Computed properties of CsKTi2O12I2 (C2)

CsKTi2O12I2 was derived from CsTiO6I (P312; itself a constructed crystal) by replacing 50% of the Cs by K in an ordered pattern.

Structure relaxed by r2SCAN in the program VASP. Also run on that structure: the hybrid HSE06 (VASP).

Computing times, on virtual CPUs of a shared Intel Xeon server
Method | k-points | One run
r2SCAN (VASP) | 5×5×5 | not given
r2SCAN (GPAW) | 5×5×5 | 33 min on 8 CPUs
r2SCAN+rVV10 (VASP) | 5×5×5 | not given
HSE06 (VASP) | 3×3×3 | not given
One run is the wall time to compute the 18-atom cell from scratch, at fixed geometry with those k-points, plus any analysis of its bands, orbitals and charges, which differs between methods.

Spin-orbit coupling is left out of the properties listed below, though the crystal holds I. The formation energy's elemental references include the I2 molecule.

The crystal is monoclinic (C2). Its primitive cell in POSCAR format:
CsKTi2O12I2
1.0
5.1818 0 0.0209
-2.5644 4.4891 6.4131
-2.5644 -4.4891 6.4131
O Ti I K Cs
12 2 2 1 1
Direct
0.7218 0.3385 0.3227
0.2181 0.8411 0.8314
0.1292 0.5217 0.1411
0.6263 0.0269 0.6445
0.6534 0.6349 0.0281
0.141 0.1365 0.5347
0.859 0.4653 0.8635
0.3466 0.9719 0.3651
0.7819 0.1686 0.1589
0.2782 0.6773 0.6615
0.3737 0.3555 0.9731
0.8708 0.8589 0.4783
0.2565 0.5849 0.9186
0.7435 0.0814 0.4151
0.7519 0.413 0.0801
0.2481 0.9199 0.587
0 0.0031 0.9969
0.5 0.5004 0.4996

Band gap (eV): r2SCAN gives 2.54, HSE06 gives 3.69
Formation energy (eV/atom): r2SCAN gives −1.736
Volume per atom (Å³): r2SCAN gives 16.60
Harmonic-mean electron mass (m_e): r2SCAN gives 0.878

In r2SCAN the gap is nearly direct in this ordered cell; the valence edge is mainly O p; the conduction edge is mainly Ti d and O p. In GPAW, r2SCAN gives a formation energy of −1.531 eV/atom.

At 0 K, the machine-learned potential SevenNet-l3i5 finds no imaginary vibration in a supercell of 36 atoms. Its r2SCAN energy of mixing from CsTiO6I and KTiO6I in the P312 structure is +11 meV/atom.